Relaxed structures: Pbam Y4C5(100) on Fm-3m CaS(100)

3 cells of Y4C5(100) on 8 of CaS(100), with [010] along [001]; the film is strained by +3.5% and −4.8% in the plane and +0.4% along its normal. The learned potential PET-MAD placed the film on the substrate, for up to three pairs of terminations. DFT then relaxed up to 6 Å on each side of the interface, with the rest of the substrate held and the rest of the film rigid, and the same atoms of each slab alone.

The interface (60 C, 56 Ca, 56 S and 48 Y atoms), relaxed in r2SCAN+rVV10:
220
Lattice="8.0386 8.0386 0 -8.0386 8.0386 0 0 0 46.08" pbc="T T F"
S -2.006 2.008 6.832
S -6.026 6.027 6.832
S -2.006 6.027 6.832
S 2.013 6.027 6.832
S -6.026 10.046 6.832
S -2.007 10.046 6.832
S 2.013 10.046 6.832
S -2.006 14.066 6.832
Ca -4.016 4.017 6.913
Ca 0.003 4.017 6.913
Ca -8.035 8.036 6.913
Ca -4.016 8.036 6.913
Ca 0.003 8.036 6.913
Ca 4.023 8.036 6.913
Ca -4.016 12.055 6.913
Ca 0.003 12.055 6.913
S 0.001 -0.001 9.706
Ca -2.007 2.009 9.672
S -4.019 4.019 9.706
S 0 4.019 9.706
S 4.02 4.019 9.706
Ca -6.027 6.028 9.672
Ca -2.007 6.028 9.672
Ca 2.012 6.028 9.672
S -4.019 8.038 9.706
S 0 8.038 9.706
S 4.02 8.038 9.706
Ca -6.027 10.047 9.672
Ca -2.007 10.047 9.672
Ca 2.012 10.047 9.672
S 0.001 12.057 9.706
Ca -2.007 14.067 9.672
Ca 0 0 12.529
S -2.01 2.01 12.529
S 2.01 2.01 12.529
Ca -4.019 4.019 12.529
Ca 0 4.019 12.529
Ca 4.019 4.019 12.529
S -6.029 6.029 12.529
S -2.01 6.029 12.529
S 2.01 6.029 12.529
S 6.029 6.029 12.529
Ca -4.019 8.039 12.529
Ca 0 8.039 12.529
Ca 4.019 8.039 12.529
S -2.01 10.048 12.529
S 2.01 10.048 12.529
Ca 0 12.058 12.529
S 0 0 15.371
Ca -2.01 2.01 15.371
Ca 2.01 2.01 15.371
S -4.019 4.019 15.371
S 0 4.019 15.371
S 4.019 4.019 15.371
Ca -6.029 6.029 15.371
Ca -2.01 6.029 15.371
Ca 2.01 6.029 15.371
Ca 6.029 6.029 15.371
S -4.019 8.039 15.371
S 0 8.039 15.371
S 4.019 8.039 15.371
Ca -2.01 10.048 15.371
Ca 2.01 10.048 15.371
S 0 12.058 15.371
Ca 0 0 18.213
S -2.01 2.01 18.213
S 2.01 2.01 18.213
Ca -4.019 4.019 18.213
Ca 0 4.019 18.213
Ca 4.019 4.019 18.213
S -6.029 6.029 18.213
S -2.01 6.029 18.213
S 2.01 6.029 18.213
S 6.029 6.029 18.213
Ca -4.019 8.039 18.213
Ca 0 8.039 18.213
Ca 4.019 8.039 18.213
S -2.01 10.048 18.213
S 2.01 10.048 18.213
Ca 0 12.058 18.213
S 0.021 0.02 21.006
S -3.998 4.039 21.043
Ca 6.001 6 20.963
Ca -1.952 6.086 21.047
S -0.01 8.028 20.992
S 4.015 8.057 21.011
Ca 6.02 10.033 21.049
S 0.02 12.053 21.011
Ca 1.996 14.058 21.049
Ca 2.058 2.057 21.12
S -0.065 3.992 21.122
S 4.018 4.017 21.054
Ca 1.962 6.005 21.071
S -4.045 7.972 21.122
Ca -2.033 10 21.071
Ca 1.959 9.996 21.078
Ca -3.967 4.069 23.742
Ca 3.863 7.788 23.692
Ca -7.948 8.127 23.734
Ca -0.247 11.898 23.692
S -1.952 14.122 23.661
S 1.941 5.972 23.836
S -2.064 9.977 23.836
Ca 0.038 4.103 23.929
Ca -3.933 8.074 23.928
S -6.028 10.047 24.041
S 2.115 10.149 24.004
S 6.001 10.036 24.273
Ca -4.004 12.07 24.329
S 1.998 14.035 24.271
S -2.096 5.941 24.58
Ca 0.146 8.178 25.255
Y 3.93 9.534 26.324
Y 1.502 11.96 26.325
Y -1.482 14.585 26.291
C -3.147 12.921 26.639
C 2.295 7.875 26.764
C -0.155 10.324 26.765
Y -0.757 1.718 27.059
Y -6.312 7.272 27.059
Y -3.107 4.922 27.187
C 1.504 7.07 27.398
C -0.96 9.533 27.399
C -3.869 12.198 27.4
C 5.576 8.241 27.712
C 0.212 13.606 27.713
C 3.03 11.059 27.865
Y 3.834 6.653 28.349
Y -1.375 11.864 28.351
C -1.771 3.344 28.529
C -4.685 6.259 28.528
C -1.018 4.419 28.576
C -3.609 7.011 28.577
Y 1.372 9.401 28.597
C -6.388 9.679 28.612
C -7.314 8.754 28.693
Y 0.57 5.974 29.43
Y -2.055 8.598 29.431
Y 4.643 9.953 29.398
Y -4.804 11.263 29.445
Y 1.924 12.673 29.399
Y -0.828 15.242 29.404
C -3.174 12.893 30.092
C 2.171 7.494 30.219
C -0.534 10.199 30.22
Y -0.017 2.662 30.334
Y -5.367 8.012 30.333
Y -2.658 5.371 30.403
C 3.114 8.399 30.411
C 0.376 11.137 30.412
C -2.334 13.728 30.635
C 1.62 4.278 31.09
C -1.076 6.951 31.119
C -3.75 9.647 31.089
C -7.87 8.197 31.515
C -2.526 2.817 31.607
C -5.211 5.502 31.608
Y 3.209 5.887 31.772
Y 0.535 8.561 31.794
Y -2.139 11.235 31.773
C -1.636 3.715 31.97
C -4.315 6.394 31.97
C -6.995 9.074 31.97
Y -0.074 5.271 32.68
Y -2.754 7.951 32.68
Y -5.434 10.63 32.68
Y 3.946 9.288 32.778
Y 1.267 11.967 32.778
Y -1.413 14.647 32.778
C 2.388 7.729 33.487
C -0.291 10.408 33.487
C -2.971 13.088 33.487
Y -0.804 1.851 33.658
Y -3.484 4.531 33.658
Y -6.163 7.21 33.658
C 1.479 6.836 33.82
C -1.2 9.515 33.82
C -3.88 12.195 33.82
C 5.621 8.284 34.366
C 2.942 10.963 34.366
C 0.262 13.643 34.366
C -0.987 4.34 34.941
C -3.667 7.02 34.941
C -6.346 9.699 34.941
Y 3.996 6.659 35.082
Y 1.316 9.338 35.082
Y -1.363 12.018 35.082
C -1.888 3.451 35.282
C -4.568 6.13 35.282
C -7.247 8.81 35.282
Y 0.547 5.883 36.05
Y -2.132 8.563 36.05
Y 4.571 9.915 36.012
Y -4.812 11.242 36.05
Y 1.891 12.594 36.012
Y -0.788 15.274 36.012
C 2.077 7.405 36.774
C 3.001 8.348 36.832
C -0.602 10.085 36.774
C 0.322 11.027 36.832
C -3.282 12.764 36.774
C -2.358 13.707 36.832
Y -0.08 2.57 37.021
Y -2.759 5.25 37.021
Y -5.439 7.929 37.021
C 1.577 4.233 37.782
C -1.103 6.912 37.782
C -3.782 9.592 37.782
C -2.408 2.917 38.006
C -5.087 5.596 38.006
C -7.767 8.276 38.006
Y 3.27 5.919 38.257
Y 0.59 8.599 38.257
Y -2.089 11.278 38.257
C -1.659 3.672 38.697
C -4.339 6.351 38.697
C -7.018 9.031 38.697
Y -0.031 5.303 39.263
Y -2.71 7.982 39.263
Y -5.39 10.662 39.263

The strained slab of Pbam Y4C5(100) alone (60 C and 48 Y atoms), relaxed in r2SCAN+rVV10:
108
Lattice="8.0386 8.0386 0 -8.0386 8.0386 0 0 0 26.88" pbc="T T F"
Y 3.978 9.325 6.878
Y 1.298 12.004 6.878
Y -1.381 14.684 6.878
C 2.37 7.716 7.469
C -0.31 10.396 7.469
C -2.989 13.075 7.468
Y -0.757 1.911 7.857
Y -3.437 4.591 7.857
Y -6.116 7.27 7.857
C 1.619 6.965 8.165
C -1.061 9.645 8.165
C -3.74 12.324 8.165
C 5.628 8.295 8.332
C 2.948 10.975 8.332
C 0.268 13.654 8.332
Y 3.981 6.648 9.153
Y 1.301 9.327 9.153
Y -1.378 12.007 9.153
C -1.891 3.457 9.319
C -0.966 4.384 9.329
C -4.571 6.136 9.319
C -3.645 7.063 9.329
C -7.25 8.816 9.319
C -6.325 9.743 9.329
Y 4.6 9.947 10.075
Y 1.92 12.627 10.075
Y -0.759 15.307 10.075
Y 0.594 5.944 10.173
Y -2.085 8.623 10.173
Y -4.764 11.303 10.173
C 2.17 7.518 10.932
C -0.509 10.197 10.932
C -3.189 12.877 10.932
Y 0.004 2.675 11.064
Y -2.675 5.355 11.064
Y -5.355 8.034 11.064
C 3.09 8.431 11.149
C 0.411 11.11 11.149
C -2.269 13.79 11.149
C 1.614 4.284 11.831
C -1.065 6.963 11.831
C -3.745 9.643 11.831
C -2.509 2.841 12.26
C -5.188 5.521 12.26
C -7.868 8.2 12.26
Y 3.22 5.887 12.494
Y 0.54 8.567 12.494
Y -2.139 11.246 12.494
C -1.629 3.723 12.686
C -4.309 6.403 12.686
C -6.988 9.082 12.686
Y -0.068 5.28 13.396
Y -2.747 7.959 13.396
Y -5.427 10.639 13.396
Y 3.953 9.296 13.494
Y 1.274 11.976 13.494
Y -1.406 14.655 13.494
C 2.395 7.737 14.203
C -0.285 10.417 14.203
C -2.964 13.096 14.203
Y -0.797 1.86 14.374
Y -3.477 4.539 14.374
Y -6.156 7.219 14.374
C 4.166 4.165 14.536
C 1.486 6.844 14.536
C -1.193 9.524 14.536
C 5.628 8.292 15.082
C 2.949 10.972 15.082
C 0.269 13.651 15.082
C -0.981 4.349 15.657
C -3.66 7.028 15.657
C -6.34 9.708 15.657
Y 4.003 6.667 15.798
Y 1.323 9.347 15.798
Y -1.356 12.026 15.798
C -1.882 3.459 15.998
C -4.561 6.139 15.998
C -7.241 8.818 15.998
Y 4.578 9.923 16.728
Y 1.898 12.603 16.728
Y -0.781 15.282 16.728
Y 0.554 5.892 16.766
Y -2.126 8.571 16.766
Y -4.805 11.251 16.766
C 2.084 7.414 17.49
C 3.008 8.356 17.548
C -0.596 10.093 17.49
C 0.329 11.036 17.548
C -3.275 12.773 17.49
C -2.351 13.715 17.548
Y -0.073 2.579 17.737
Y -2.753 5.258 17.737
Y -5.432 7.938 17.737
C 1.583 4.241 18.498
C -1.096 6.921 18.498
C -3.776 9.6 18.498
C -2.401 2.925 18.722
C -5.081 5.605 18.722
C -7.76 8.284 18.722
Y 3.276 5.928 18.973
Y 0.597 8.607 18.973
Y -2.083 11.287 18.973
C -1.652 3.68 19.413
C -4.332 6.36 19.413
C -7.011 9.039 19.413
Y -0.024 5.311 19.979
Y -2.704 7.991 19.979
Y -5.383 10.67 19.979
